Relaxed structures from a DFT study of atomic F adsorbed on a free monolayer of MoS2, with one top S in 16 missing

They can include metastable forms and reference structures, such as a clean host or a free molecule. Learned potentials proposed many of the starting structures, and made any amorphous part.

A slab (FMo16S31, net moment 1 μB), relaxed in r2SCAN+rVV10 with the first atom held:
48
Lattice="12.6927 0 0 -6.3464 10.9922 0 0 0 20" pbc="T T F"
S 1.587 0.916 5.052
S 11.072 0.834 5.135
S 4.764 0.871 5.118
S 7.926 0.865 5.142
S -0.022 3.608 5.124
S 3.172 3.627 5.116
S 6.34 3.612 5.142
S 9.496 3.603 5.149
S -1.603 6.349 5.124
S 1.577 6.358 5.117
S 4.77 6.355 5.122
S 7.886 6.352 5.135
S -3.129 9.089 5.052
S 0.009 9.105 5.116
S 3.17 9.125 5.122
S 6.344 9.111 5.116
Mo -4.702 10.059 6.531
Mo -0.014 1.759 6.664
Mo 3.16 1.787 6.655
Mo 6.337 1.778 6.692
Mo 9.51 1.766 6.705
Mo -1.601 4.523 6.686
Mo 1.577 4.524 6.673
Mo 4.747 4.528 6.69
Mo 7.913 4.533 6.705
Mo -3.2 7.281 6.663
Mo -0.011 7.275 6.673
Mo 3.171 7.279 6.669
Mo 6.314 7.29 6.679
Mo -1.589 10.016 6.656
Mo 1.577 10.019 6.69
Mo 4.752 9.996 6.679
F 6.097 8.97 7.991
S 1.566 0.805 8.185
S 11.123 0.825 8.236
S 4.734 0.854 8.22
S -0.008 3.594 8.226
S 3.152 3.601 8.232
S -1.609 6.368 8.225
S 1.579 6.359 8.225
S 4.748 6.369 8.234
S 7.904 6.401 8.236
S -3.236 9.124 8.186
S -0.023 9.102 8.232
S 3.171 9.099 8.235
S 7.917 0.855 8.254
S 6.327 3.609 8.254
S 9.51 3.611 8.252
